Relaxed structures from a DFT study of an O vacancy near the interface of amorphous HfO2 on amorphous InGaZnO4

They can include metastable forms and reference structures, such as a clean host or a free molecule. Learned potentials proposed many of the starting structures, and made any amorphous part.

A periodic cell (Ga20Hf40In20O159Zn20), relaxed in HSE06:
259
Lattice="11 0 0 0 11 0 0 0 26.3517" pbc="T T T"
O 6.046 8.341 0.049
In 1.629 9.383 0.166
O 5.288 0.023 0.442
O 4.355 5.705 0.39
O 3.371 8.289 0.597
Ga 0.834 4.181 0.758
O 10.306 5.409 0.771
Zn 5.253 1.954 1.038
In 9.037 2.375 1.062
O 0.204 7.907 1.074
O 7.736 9.727 1.432
Zn 7.026 7.581 1.606
O 7.203 5.441 1.744
In 4.766 9.543 1.756
In 9.767 9.518 1.835
O 1.843 5.4 1.874
O 0.799 10.252 1.908
In 1.931 1.029 2.006
Zn 7.286 0.461 2.132
O 6.875 2.424 2.108
O 0.992 2.912 2.168
In 3.666 6.566 2.189
O 3.753 2.116 2.264
Ga 9.017 5.547 2.291
O 8.838 7.458 2.281
Ga 0.734 6.788 2.452
O 9.231 0.883 2.682
O 9.27 3.721 2.749
O 5.366 7.772 2.723
Zn 2.933 3.74 2.913
Zn 6.251 4.124 2.917
O 3.246 10.432 2.873
O 2.055 7.821 3.118
O 4.533 4.87 3.388
O 5.899 10.846 3.412
O 10.523 5.973 3.599
Ga 1.666 9.595 3.59
Zn 4.272 0.886 3.78
In 0.159 3.913 3.876
O 10.341 9.291 3.911
Zn 8.299 2.447 4.023
O 1.236 0.629 4.105
O 7.748 6.024 4.5
In 9.173 7.632 4.541
In 10.216 0.343 4.593
O 2.043 4.117 4.621
In 5.859 7.226 4.69
O 6.77 3.336 4.935
O 3.766 6.886 4.922
Ga 6.86 10.412 4.905
O 7.332 8.685 4.957
O 10.19 2.678 5.207
O 8.2 0.711 5.265
O 3.744 1.728 5.406
O 2.085 9.456 5.432
In 3.745 4.875 5.499
Ga 7.31 4.853 5.856
In 2.019 0.666 6.096
Zn 5.414 2.232 6.088
Ga 3.062 8.057 6.109
O 5.716 5.691 6.281
O 5.988 0.148 6.359
O 9.962 7.547 6.482
O 10.984 10.776 6.497
O 4.78 8.566 6.716
Zn 0.435 8.831 6.774
Ga 10.628 3.095 6.96
Ga 7.736 1.047 7.116
O 0.09 4.81 7.409
O 8.353 4.947 7.382
O 1.873 7.478 7.365
O 3.365 4.558 7.518
Ga 4.871 10.218 7.505
O 0.996 1.972 7.601
Ga 9.782 6.14 7.602
O 6.475 2.343 7.698
Zn 5.633 7.072 7.682
O 3.135 10.808 7.718
O 9.192 2.234 7.8
Zn 1.787 5.642 7.962
O 8.462 10.643 8.047
In 10.389 0.429 8.433
O 7.224 7.41 8.703
O 0.597 9.579 8.846
In 7.829 3.559 8.943
Zn 2.022 2.338 9.148
O 5.725 10.506 9.092
Ga 4.277 4.644 9.164
O 4.529 6.556 9.21
In 7.583 9.313 9.331
Ga 2.353 10.105 9.257
Zn 5.492 1.509 9.444
O 10.267 6.673 9.367
O 3.912 2.826 9.594
O 6.1 4.593 9.997
O 2.408 5.52 10.015
O 3.618 9.013 9.993
Ga 10.902 8.35 10.052
O 2.146 0.573 10.303
O 7.151 2.09 10.29
O 10.07 0.949 10.402
In 6.319 6.7 10.504
Ga 3.159 7.251 10.475
O 9.002 4.015 10.722
O 9.306 9.047 10.654
Ga 9.629 5.731 10.835
O 1.303 2.859 10.944
Ga 4.914 9.98 11.047
O 1.386 7.963 11.09
O 6.456 8.845 11.14
In 8.262 0.719 11.325
O 5.03 0.807 11.317
Ga 1.647 4.572 11.412
Zn 0.605 0.688 11.54
In 3.368 1.984 11.547
O 8.156 6.502 11.613
Zn 6.789 3.431 11.701
O 4.5 6.812 11.847
O 0.026 5.28 12.007
O 3.198 4.036 12.367
In 9.856 3.341 12.619
In 8.565 8.497 12.557
O 4.214 9.537 12.734
O 0.348 10.093 12.655
O 7.956 2.239 12.914
Ga 4.35 5.324 12.859
Ga 1.026 8.43 12.944
O 8.144 10.589 13.094
O 6.073 4.574 13.15
O 2.701 1.171 13.328
O 10.773 1.615 13.278
O 10.361 7.624 13.443
Zn 5.516 8.355 13.361
Zn 7.613 5.877 13.54
O 1.957 6.827 13.482
O 7.178 7.691 13.831
Zn 10.113 10.803 13.877
O 9.199 4.848 14.03
O 0.72 3.94 14.061
Zn 3.368 10.456 14.136
Hf 0.201 5.883 14.249
Hf 1.471 2.153 14.446
Hf 7.465 1.034 14.613
O 4.209 5.635 14.703
O 1.887 9.057 14.746
O 5.691 2.271 14.907
Hf 3.026 7.317 15.198
O 4.737 8.394 15.248
Hf 5.511 4.227 15.327
O 9.037 0.005 15.488
O 8.498 2.456 15.698
O 0.726 0.781 15.798
O 1.661 5.943 15.842
O 6.128 10.949 15.758
O 2.79 2.742 15.861
O 7.076 5.269 15.945
Hf 9.058 4.402 16.124
O 10.266 6.003 16.141
O 3.358 10.928 16.054
Hf 4.643 1.42 16.544
Hf 1.425 9.959 16.647
Hf 9.954 1.322 16.747
O 7.598 8.269 16.718
Hf 5.862 9.13 16.726
O 10.803 3.338 16.909
O 10.938 8.444 16.981
O 5.011 3.635 17.102
O 2.545 8.006 17.105
Hf 0.799 6.696 17.493
Hf 1.877 3.227 17.611
O 5.194 7.398 17.785
Hf 6.822 6.143 17.944
Hf 9.096 8.898 17.919
O 10.418 10.686 17.874
O 8.461 4.597 17.972
O 5.89 1.363 18.113
O 3.41 2.058 18.318
O 2.249 10.244 18.375
O 9.146 1.914 18.478
O 2.045 5.027 18.454
O 5.118 9.845 18.555
O 7.959 10.378 18.631
O 0.95 1.99 18.845
O 8.179 7.234 18.928
O 10.651 5.813 19.046
Hf 3.593 8.448 18.979
Hf 5.276 3.12 19.185
O 5.925 5.054 19.234
Hf 9.856 3.694 19.296
O 1.611 7.611 19.476
Hf 9.612 0.396 19.744
Hf 6.295 0.164 19.813
Hf 2.532 0.755 19.751
O 10.026 8.706 19.799
O 6.86 2.481 20.261
Hf 1.387 5.644 20.35
O 4.557 1.197 20.423
O 8.739 4.765 20.543
Hf 9.291 6.74 20.55
O 4.172 7.352 20.542
O 0.49 0.051 20.61
O 2.988 9.786 20.599
O 4.147 3.81 20.749
O 0.443 3.952 20.719
O 9.652 2.196 20.869
O 8.075 0.057 20.998
Hf 0.768 9.006 20.976
O 2.26 1.925 21.426
O 5.967 9.719 21.412
O 0.116 6.857 21.562
Hf 4.524 5.641 21.701
O 8.025 7.57 21.833
Hf 0.377 2.177 21.939
Hf 7.644 3.509 21.862
O 2.437 5.778 22.013
O 6.421 5.163 22.079
Hf 4.118 2.265 22.324
Hf 4.131 9.159 22.28
O 10.159 9.331 22.374
Hf 7.875 9.55 22.361
O 2.034 8.525 22.525
O 4.072 0.135 22.818
O 6.131 2.461 22.89
O 8.653 5.098 23.071
O 4.953 7.288 23.063
O 4.061 4.196 23.243
O 0.532 0.702 23.395
O 8.661 2.617 23.454
Hf 7.195 6.528 23.506
Hf 1.439 6.834 23.469
O 0.355 3.245 23.62
O 8.543 10.714 23.932
O 7.13 8.568 24.012
O 3.164 1.945 24.224
Hf 10.425 10.147 24.247
O 6.154 0.216 24.492
Hf 9.681 4.157 24.494
O 10.954 5.86 24.49
O 3.913 9.227 24.474
Hf 7.116 2.006 24.681
O 2.885 6.277 24.687
O 5.808 5.718 24.816
O 0.612 8.387 24.814
Hf 4.17 0.191 24.879
Hf 1.199 1.78 25.055
Hf 3.927 4.306 25.216
O 8.383 6.34 25.281
Hf 4.536 7.388 25.307
O 5.408 2.884 25.666
Hf 7.342 9.918 25.69
O 0.149 0.168 25.82
O 8.124 3.577 25.782
O 9.293 9.041 25.791
Hf 10.125 7.128 25.856
O 2.173 3.585 25.963
O 10.677 2.901 26.11
O 2.563 0.416 26.242
O 7.972 0.925 26.249
Zn 6.947 5.086 26.248

A periodic cell (Ga40Hf80In40O319Zn40, charge +2), relaxed in HSE06:
519
Lattice="11 11 0 -11 11 0 0 0 26.3517" pbc="T T T"
O 7.974 12.012 0.015
O -4.957 8.364 0.073
O 6.088 8.352 0.075
O -3.127 11.945 0.072
In 1.726 9.271 0.249
In 1.7 20.268 0.248
O 4.386 5.677 0.444
O 4.323 16.734 0.404
O -5.845 11.065 0.487
O 5.21 11.05 0.486
Ga 0.855 4.263 0.699
O 3.452 8.243 0.663
O -7.571 8.262 0.668
Ga 0.884 15.278 0.779
O -0.64 16.517 0.828
In -1.353 2.007 0.932
O -0.617 5.529 0.854
In -1.534 13.098 0.917
Zn -5.759 12.99 1.036
Zn 5.21 12.983 1.046
O 0.211 7.909 1.113
O 0.177 18.92 1.127
O -3.342 9.703 1.505
O 7.674 9.735 1.483
O -3.813 5.357 1.638
Zn -4.015 7.442 1.554
Zn 6.988 7.444 1.584
O -3.806 16.372 1.721
In -6.164 9.535 1.812
In -1.288 9.497 1.847
In 4.849 9.529 1.82
O 0.763 10.235 1.864
O -10.251 10.259 1.858
In -9.081 11.995 1.906
In -1.295 20.493 1.889
O 0.723 2.755 1.955
O 1.84 5.295 1.966
Zn 7.276 11.55 2.02
In 1.886 11.985 1.978
O 1.837 16.39 1.979
Zn -3.734 11.516 2.077
O 0.899 13.863 2.107
Ga -2.005 5.445 2.206
In 3.638 6.567 2.19
O -7.345 13.137 2.221
Ga -1.982 16.465 2.216
In 3.631 17.583 2.204
O -2.206 7.385 2.275
O 3.656 13.08 2.255
O -2.215 18.408 2.324
O -4.36 13.373 2.394
O 6.627 13.363 2.391
Ga 0.657 6.704 2.451
Ga 0.661 17.768 2.498
O -1.764 3.605 2.633
O -1.739 11.804 2.641
O 9.27 11.774 2.648
O -5.629 7.717 2.739
O -1.738 14.618 2.651
O 5.361 7.709 2.764
O -7.784 10.43 2.833
Zn 2.973 3.762 2.924
O 3.211 10.372 2.852
Zn 2.907 14.706 2.929
Zn 6.177 15.176 2.876
Zn -4.802 15.174 2.95
O 1.99 7.756 3.114
O 1.988 18.83 3.131
O -5.141 10.805 3.407
O 5.873 10.795 3.388
O 4.48 15.861 3.424
O 4.509 4.889 3.494
O -0.538 5.874 3.611
Ga 1.627 9.545 3.575
Ga -9.366 9.616 3.577
O -0.539 16.904 3.626
Zn -6.748 11.906 3.727
Zn 4.252 11.856 3.735
In 0.108 3.8 3.769
Zn 8.121 13.428 3.845
In 0.107 14.846 3.839
O -0.684 9.255 3.909
Zn -2.849 13.438 3.874
O -0.701 20.257 3.947
O -9.787 11.602 4.088
O 1.209 11.581 4.094
O -3.337 5.984 4.495
In -1.873 7.568 4.483
In -1.897 18.573 4.541
O 1.987 4 4.587
In -0.816 11.34 4.577
In 10.186 11.348 4.592
O 1.994 15.05 4.628
O -3.341 16.975 4.58
In -5.174 7.213 4.71
In 5.791 7.159 4.734
Ga -4.15 10.382 4.87
Ga 6.839 10.362 4.861
O 3.725 17.887 4.909
O 3.689 6.854 4.985
O 7.272 8.629 4.997
O -3.686 8.654 4.976
O 6.749 14.29 5.026
O -4.228 14.284 5.056
O -0.789 2.62 5.187
O -2.824 11.69 5.233
O 8.163 11.677 5.223
O -0.805 13.631 5.213
O 2.032 9.411 5.435
O -8.93 9.459 5.426
O -7.254 12.699 5.401
O 3.729 12.657 5.396
In 3.668 15.888 5.493
In 3.607 4.857 5.566
Ga -3.748 4.831 5.867
Ga -3.758 15.815 5.944
Zn 5.405 13.172 6.048
Ga -7.971 8.057 6.099
In -8.989 11.633 6.076
In 1.994 11.614 6.079
Zn -5.579 13.181 6.09
Ga 3 8.033 6.165
O 5.62 5.619 6.339
O -5.347 5.667 6.287
O -5.015 11.119 6.337
O 5.974 11.094 6.333
O -1.079 7.497 6.43
O -0.059 10.752 6.479
O -1.093 18.493 6.495
O -0.046 21.732 6.486
O -6.245 8.539 6.705
Zn 0.371 8.8 6.735
Zn 0.389 19.785 6.75
O 4.726 8.518 6.76
Ga -0.372 3.057 6.927
Ga -0.384 14.056 6.953
Ga -3.28 12.016 7.093
Ga 7.708 12.004 7.075
O 1.83 18.438 7.326
O 0.057 4.765 7.44
O -2.686 4.932 7.375
O 1.799 7.447 7.404
O 0.04 15.771 7.44
Ga -6.136 10.197 7.48
Ga 4.846 10.193 7.489
O 3.317 15.519 7.497
O -2.702 15.91 7.461
O 0.988 1.928 7.584
O 3.266 4.532 7.587
Ga -1.238 6.104 7.563
O 0.977 12.924 7.602
Ga -1.268 17.102 7.637
O -1.832 2.195 7.742
Zn -5.421 7.037 7.689
Zn 5.545 7.006 7.725
O -7.878 10.755 7.705
O 3.104 10.761 7.712
O -4.539 13.281 7.737
O 6.439 13.281 7.689
O -1.827 13.2 7.796
Zn 1.742 16.612 7.963
Zn 1.718 5.638 8.108
O -2.567 10.619 8.054
O 8.422 10.627 8.067
In -0.633 11.394 8.414
In 10.374 11.39 8.395
O 7.17 7.345 8.693
O -3.843 7.365 8.718
O 0.563 9.568 8.814
O 0.589 20.544 8.838
In -3.21 3.504 8.887
In -3.201 14.481 8.985
Zn 2.018 2.337 9.132
O -5.279 10.465 9.054
O 5.708 10.487 9.062
Zn 2.021 13.273 9.144
Ga 4.237 15.613 9.146
O 4.464 17.52 9.184
Ga 4.202 4.59 9.26
O 4.495 6.479 9.27
O -0.799 6.7 9.313
In -3.475 9.275 9.29
In 7.523 9.255 9.28
Ga 2.326 10.049 9.261
Ga -8.65 10.073 9.261
Zn 5.464 12.478 9.442
O -0.784 17.649 9.393
Zn -5.524 12.43 9.49
O -7.075 13.755 9.573
O 3.893 13.801 9.587
O 6.076 15.566 9.928
Ga -0.139 8.352 10.025
O 3.602 8.963 9.988
O -4.898 15.547 10.045
O 2.351 16.468 9.981
O 2.352 5.501 10.118
O -7.416 8.987 10.066
Ga -0.14 19.348 10.059
O -0.922 0.943 10.334
O 2.123 11.525 10.292
O -8.877 11.552 10.268
O -3.864 13.016 10.346
O 7.14 13.046 10.258
O -0.932 11.912 10.376
In -4.749 6.678 10.536
In 6.303 6.674 10.538
Ga 3.125 7.215 10.541
Ga 3.105 18.198 10.469
O -2.063 4.024 10.617
O -1.742 9.059 10.597
O -1.753 20.053 10.594
Ga -1.457 5.749 10.77
O -2.061 14.993 10.769
O 1.331 2.859 10.902
O 1.313 13.811 10.93
Ga -1.406 16.709 10.878
O 1.346 8.014 11.061
O -4.535 8.85 11.12
O 6.411 8.827 11.068
Ga 4.874 9.947 11.059
O 1.338 18.889 11.069
Ga -6.118 9.886 11.168
O -6.045 11.717 11.325
O 4.976 11.779 11.284
In 8.329 11.788 11.32
In -2.645 11.812 11.427
Ga 1.626 15.53 11.404
Zn 0.615 0.688 11.511
Ga 1.643 4.505 11.608
O -2.908 6.49 11.605
Zn 0.6 11.689 11.551
In -7.673 12.943 11.573
In 3.34 12.968 11.573
Zn 6.792 14.471 11.648
O -2.859 17.518 11.635
Zn -4.203 14.483 11.73
O -6.556 6.754 11.779
O -0.069 5.307 11.895
O 4.514 6.821 11.886
O 0.004 16.214 12.019
O 3.416 4.016 12.177
O 3.178 15.025 12.359
In -1.152 3.346 12.498
In -2.468 8.497 12.496
O 0.285 21 12.528
In -2.438 19.546 12.55
O 4.165 9.542 12.745
O 0.269 10.095 12.661
In -1.187 14.386 12.737
O 7.941 13.28 12.85
Ga 4.407 5.314 12.896
Ga 0.995 8.451 12.937
O -6.722 9.494 12.889
O 7.928 10.588 12.895
Ga 4.317 16.331 12.881
Ga 1.021 19.367 12.947
O -3.101 13.272 12.973
O -0.215 1.634 13.095
O -2.911 10.601 13.06
O 6.07 15.604 13.089
O -0.301 12.601 13.223
O -4.879 15.602 13.231
O -0.662 7.601 13.348
O 2.627 12.138 13.326
O 1.949 6.866 13.435
Zn 5.464 8.366 13.401
O -8.408 12.192 13.359
O -0.653 18.58 13.433
O 1.976 17.765 13.47
O 1.07 4.038 13.593
Zn -3.366 5.872 13.685
Zn -5.375 8.538 13.741
Zn -3.396 16.948 13.675
O 7.159 7.766 13.813
O -3.744 7.717 13.871
Zn -0.908 10.8 13.947
Zn 10.321 10.823 13.908
O -1.743 4.754 13.962
Hf 0.178 5.864 14.121
Zn -7.771 10.499 14.123
O 0.635 14.882 14.139
O -1.815 15.885 14.079
Zn 3.312 10.42 14.185
Hf 0.219 16.863 14.292
Hf 1.353 2.264 14.516
Hf 7.306 12.007 14.49
Hf 1.398 13.078 14.487
O 4.175 5.629 14.72
Hf -3.602 12.057 14.669
O 4.256 16.627 14.718
O 1.888 19.991 14.705
O 1.793 9.034 14.783
O 5.511 13.226 14.77
O -5.366 13.326 15.131
Hf 2.952 7.309 15.231
O 8.9 10.924 15.229
Hf 3.076 18.329 15.226
O 4.675 8.368 15.263
Hf 5.573 15.179 15.283
Hf -5.495 15.308 15.439
O -6.19 8.353 15.5
O -2.067 11.018 15.484
O -10.397 11.462 15.505
O -0.312 2.834 15.643
O 6.014 10.932 15.708
O 8.164 13.363 15.719
O -2.527 13.481 15.715
O -3.832 5.188 15.847
O 1.633 5.848 15.761
O -4.923 10.902 15.762
O 0.59 11.701 15.771
O 1.684 16.958 15.842
O 2.758 2.787 15.928
O -0.807 6.013 15.932
O 2.627 13.694 15.936
O -3.884 16.362 15.898
Hf -1.823 4.248 16.077
O -7.748 10.923 16.052
O 3.252 10.924 16.076
Hf -1.998 15.436 16.192
O -0.711 16.958 16.182
Hf -1.171 1.19 16.463
Hf 4.582 12.404 16.505
Hf -6.395 12.262 16.605
O 7.61 8.399 16.664
Hf 5.835 9.123 16.727
Hf -9.628 9.914 16.666
Hf 1.329 9.857 16.738
O -3.312 7.94 16.832
Hf -1.134 12.307 16.788
Hf -4.93 9.124 16.99
O 4.966 14.55 17.01
O -0.091 19.385 17.003
O 2.453 7.959 17.141
O -0.123 8.299 17.113
O -0.308 14.33 17.085
O 2.548 18.988 17.131
Hf 0.65 6.431 17.425
O -5.77 15.19 17.371
Hf 0.818 17.669 17.516
O 0.142 4.275 17.557
Hf 2.018 3.425 17.717
O 10.451 10.672 17.748
Hf 1.806 14.179 17.702
O 5.171 7.381 17.801
O -0.659 10.62 17.845
O -2.435 4.694 17.898
Hf -1.927 19.869 17.921
Hf -3.957 6.153 17.959
O -5.687 7.524 18.027
O -2.697 15.499 18.028
Hf -1.902 8.762 18.096
O 5.84 12.336 18.072
O -5.015 12.484 18.096
Hf -4.37 17.006 18.082
O -1.622 2.053 18.226
O -3.432 10.082 18.344
O -7.427 13.148 18.316
O 2.225 10.246 18.419
O -8.81 10.269 18.393
O 3.383 13.099 18.389
O -6.06 10.049 18.519
O 8.02 10.471 18.55
O -1.918 12.784 18.548
O 2.022 16.016 18.485
O 2.262 5.271 18.596
O 5.139 9.835 18.568
O 1.126 2.064 18.821
O 0.886 12.846 18.865
O -2.894 18.191 18.887
Hf -7.4 8.484 19.004
Hf 3.568 8.476 19.018
Hf 5.269 14.11 19.113
O 5.99 15.979 19.087
O -0.382 16.824 19.055
Hf -0.994 3.788 19.219
O -2.729 7.188 19.188
O -0.345 6.056 19.297
Hf -5.677 14.163 19.264
Hf -1.202 14.612 19.312
O 1.623 18.625 19.506
Hf 9.678 11.496 19.578
O 1.667 7.776 19.706
Hf -4.657 11.201 19.738
Hf -8.391 11.788 19.721
O -5.164 16.23 19.671
Hf 6.349 11.185 19.79
Hf -1.129 11.333 19.797
Hf 2.606 11.74 19.823
O -1 19.692 19.825
O -0.952 9.112 19.925
O 6.887 13.395 20.181
O -4.083 13.563 20.312
O -2.312 4.695 20.436
Hf 1.435 5.795 20.401
O -6.368 12.246 20.428
O 4.611 12.207 20.447
Hf 1.34 16.663 20.371
Hf -1.747 17.753 20.525
O -6.812 7.447 20.642
O 4.273 7.502 20.625
O -8.004 9.831 20.609
O 3.085 9.849 20.64
O -10.525 11.07 20.56
O -2.25 15.757 20.561
O -1.237 2.22 20.677
O 0.508 4.044 20.744
O 0.454 14.926 20.672
O -2.849 11.004 20.792
O 0.659 11.13 20.8
O -6.873 14.783 20.793
O 4.316 14.838 20.787
Hf -1.718 6.554 20.909
O 8.195 11.081 20.922
O -1.248 13.14 20.892
Hf 0.758 20.05 20.971
Hf 0.818 9.058 21.105
O -5.006 9.835 21.44
O 6.064 9.808 21.444
O -8.705 12.892 21.437
O 2.357 13.026 21.443
Hf 4.643 5.661 21.596
O 0.093 17.887 21.58
Hf -3.401 3.515 21.689
O 0.159 7.004 21.743
Hf 4.558 16.677 21.753
O -2.966 18.642 21.833
Hf 0.403 2.221 21.865
O -3.016 7.741 21.854
Hf -3.338 14.587 21.913
O 2.548 5.904 22.037
Hf 0.462 13.203 21.956
O 2.446 16.797 22.013
O -4.502 5.211 22.108
O -4.541 16.181 22.233
Hf -6.834 9.182 22.263
Hf 4.24 9.166 22.289
Hf 7.982 9.63 22.337
Hf -6.836 13.286 22.347
Hf -3.087 9.685 22.374
Hf 4.207 13.289 22.351
O 2.027 19.576 22.52
O -0.838 20.435 22.494
O 2.127 8.632 22.627
O -0.894 9.507 22.55
O -2.092 5.472 22.793
O -6.948 11.161 22.845
O 4.116 11.174 22.86
O 6.245 13.433 22.907
O -4.806 13.441 22.951
O -2.148 2.765 23.134
O -5.954 7.331 23.092
O 5.094 7.332 23.1
O -2.279 16.217 23.059
O 4.131 4.23 23.226
O 4.139 15.237 23.25
O 0.615 0.767 23.418
O -2.238 13.684 23.411
Hf 1.462 17.896 23.447
O 0.468 3.35 23.52
Hf -3.763 6.642 23.534
Hf 1.55 6.921 23.5
O 0.644 11.753 23.503
O 0.44 14.328 23.607
Hf -3.755 17.61 23.561
O 8.572 11.012 23.934
O -2.502 10.97 24.015
O -3.766 8.666 24.069
O 7.303 8.689 24.052
Hf -1.289 4.338 24.297
O -7.717 13.042 24.312
O 3.301 13.045 24.323
Hf -0.542 21.331 24.327
Hf -0.602 10.348 24.385
O -7.083 9.208 24.478
O 4.007 9.223 24.513
Hf 7.479 12.853 24.471
Hf -1.281 15.243 24.467
O -0.009 16.974 24.527
O 0.086 5.955 24.562
O -4.883 11.227 24.582
O 6.177 11.265 24.587
Hf -3.725 12.926 24.644
O 2.957 6.296 24.734
O 2.896 17.33 24.669
O -5.124 5.799 24.861
O 0.629 8.558 24.894
Hf -6.878 11.17 24.887
Hf 4.177 11.194 24.897
O -5.126 16.752 24.881
O 0.633 19.556 24.876
Hf 1.219 1.994 24.982
Hf 1.242 12.938 25.081
Hf 4.005 4.301 25.19
O -2.491 6.303 25.18
Hf 3.968 15.311 25.233
Hf -6.444 7.377 25.318
Hf 4.597 7.371 25.329
O -2.579 17.383 25.328
O -2.835 3.575 25.397
O -2.749 14.503 25.748
Hf -3.703 9.932 25.761
Hf 7.326 9.94 25.754
O -5.436 14.021 25.762
O -0.165 0.697 25.872
O -0.297 3.242 25.91
Hf -0.844 7.197 25.854
O -1.695 9.153 25.877
O -0.198 11.675 25.946
O 5.475 14.11 25.868
Hf -0.875 18.214 25.863
O -1.666 20.203 25.854
O 2.241 3.634 25.99
O -0.216 14.178 26.044
O 2.247 14.632 26.041
O -8.617 11.322 26.123
O 2.407 11.325 26.14
Zn -4.191 4.7 26.209
Zn -4.132 15.796 26.262
